Relaxed surfaces of CuBi2I7 (P1)

Miller indices refer to the conventional cell with roughly a = 7.5 Å, b = 7.5 Å, c = 7.5 Å, alpha = 99.6°, beta = 99.6°, gamma = 99.6°. A slab's termination, or an adsorbate's site, needn't be the most stable one. Unless it was free, the lattice is the bulk crystal's, which may come from another functional.

A (001) slab (8 Bi, 4 Cu and 28 I atoms), relaxed in r2SCAN+rVV10 with the first 16 atoms held:
40
Lattice="7.4598 0 0 2.2129 14.7708 0 0 0 28.7203" pbc="T T F"
Bi 4.955 5.461 11.702
Bi 6.062 12.847 11.702
I 2.223 7.09 12.007
I 3.329 14.475 12.007
I 3.619 3.13 13.063
I 4.725 10.515 13.063
I 6.073 6.568 14.201
I 7.179 13.953 14.201
Cu 7.415 0.013 14.36
Cu 8.521 7.399 14.36
I 7.268 2.503 14.938
I 8.375 9.888 14.938
I 2.41 5.863 15.96
I 3.517 13.248 15.96
I 3.614 1.927 17.039
I 4.72 9.312 17.039
I 2.337 8.351 7.8
I 0.936 0.694 8.064
I 4.792 11.791 8.832
I 3.598 4.436 8.852
Cu 2.834 13.382 9.553
I 4.872 0.485 9.904
I 6.09 7.85 9.913
Bi 3.533 9.34 10.198
Bi 2.431 2.147 10.279
I 8.552 11.585 10.361
I 7.295 3.824 10.902
Bi 2.192 11.003 17.395
Bi 1.108 3.397 17.475
I 5.974 5.245 18.055
I 7.134 12.623 18.11
Bi 3.434 6.991 18.787
Bi 4.747 14.374 19.014
I 7.34 1.196 19.176
Cu 6.384 7.287 19.434
I 8.46 8.738 19.462
I 2.225 4.639 20.225
I 3.391 12.006 20.234
I 4.811 7.992 21.272
I 3.677 0.624 21.39

A (001) slab (4 Bi, 2 Cu and 14 I atoms), relaxed in r2SCAN+rVV10 with the first 7 atoms held:
20
Lattice="7.4678 0 0 -1.1053 7.3775 0 0 0 28.5612" pbc="T T F"
Bi 1.333 4.091 11.702
I 0.127 1.148 12.007
I 3.836 3.115 13.063
I 0.073 5.033 14.201
Cu 6.356 7.331 14.36
I 3.916 6.817 14.938
I 1.312 1.515 15.96
I 6.672 0.838 8.061
I 2.658 2.942 8.722
Cu 1.294 0.874 9.576
I 6.233 4.751 9.894
I 2.204 6.705 10.276
Bi 5.068 2.079 10.35
I 5.01 3.301 17.085
Bi 3.833 0.546 17.601
I 1.342 5.19 18.006
Bi -0.023 2.563 18.958
I 5.17 7.086 19.195
I 2.574 1.563 20.231
I 6.35 3.559 21.366

A (01-1) slab (6 Bi, 3 Cu and 21 I atoms), relaxed in r2SCAN+rVV10 with the first 12 atoms held:
30
Lattice="7.4678 0 0 2.3546 9.2331 0 0 0 30.809" pbc="T T F"
I 4.944 0.668 12.185
I 3.731 7.935 12.927
I 7.44 5.87 13.775
I 3.677 3.772 14.533
Bi 8.711 8.641 14.714
I 7.52 2.069 15.443
Bi 4.936 6.3 15.394
Cu 2.492 2.19 16.207
I 6.166 9.195 16.396
I 2.412 7.235 17.08
I 6.194 5.214 17.882
I 2.625 3.248 18.624
I 2.431 3.345 7.307
I 6.154 1.36 8.004
I 4.792 8.41 8.775
Bi 7.558 4.083 9.141
Bi 3.716 1.719 9.678
I 8.634 6.749 9.8
Cu 3.634 6.889 10.529
I 4.892 4.621 10.701
I 1.13 2.668 11.419
I 6.354 1.127 19.539
I 4.958 8.351 20.126
Bi 7.668 3.855 20.405
I 8.815 6.546 21.144
Cu 3.831 6.329 21.162
Bi 3.922 1.505 21.33
I 5.144 4.473 22.201
I 1.299 2.527 22.815
I 4.913 0.329 23.706

A (101) slab (6 Bi, 3 Cu and 21 I atoms), relaxed in r2SCAN+rVV10 with the first 10 atoms held:
30
Lattice="7.4598 0 0 -0.2031 11.3609 0 0 0 27.8249" pbc="T T F"
I 1.304 5.453 11.865
I 7.267 9.538 12.653
I 6.162 2.195 13.179
Bi 2.539 8.079 13.438
I 4.936 6.344 13.883
Cu 6.105 11.255 14.291
Bi -0.01 4.541 14.522
I 3.657 10.508 14.688
I 2.507 3.065 15.176
I 1.202 7.118 15.96
I 2.34 11.179 7.24
I 1.319 4.027 7.907
I 7.262 7.843 8.519
Bi 3.686 2.445 8.838
I 6.272 0.671 9.149
Cu 0.024 5.476 9.6
Bi 1.023 10.248 9.737
I 4.998 4.846 10.001
I 3.599 8.791 10.601
I 2.515 1.525 11.297
I 0.055 11.076 16.484
I 6.138 3.697 17.254
I 4.719 7.954 17.728
Bi 1.551 2.347 18.118
Cu 4.647 5.497 18.168
I 3.793 0.589 18.695
Bi 6.353 10.092 19.028
I 2.626 4.758 19.468
I 1.007 8.481 19.947
I 0.103 1.384 20.589

A (1-11) slab (6 Bi, 3 Cu and 21 I atoms), relaxed in r2SCAN+rVV10 with the first 10 atoms held:
30
Lattice="9.5286 0 0 -2.9696 9.2785 0 0 0 27.3024" pbc="T T F"
I 1.82 2.692 11.673
I 7.409 4.495 12.345
Bi 0.747 5.313 12.632
I 3.746 6.321 13.037
Cu 6.69 2.183 13.176
I -0.125 8.192 13.597
I 8.523 0.623 14.149
Bi 2.103 1.614 14.648
I 4.863 2.613 14.961
I 0.817 4.37 15.629
I 3.733 8.455 7.25
I 2.791 0.989 7.867
Bi 5.887 1.778 8.449
I 8.561 2.792 8.486
I 4.563 4.68 8.84
Cu -0.633 8.328 9.317
I 0.837 6.332 9.68
Bi 3.995 7.228 10.174
I 6.684 8.345 10.601
I 5.58 0.797 11.239
I 6.569 6.228 16.001
I 2.575 8.039 16.729
Bi 5.348 9.004 17.102
I 1.874 0.617 17.459
Cu 1.952 5.721 17.672
I 7.525 2.273 18.434
I 3.717 4.203 18.71
Bi 6.592 5.27 18.732
I -0.033 6.107 19.292
I 5.621 7.827 19.984
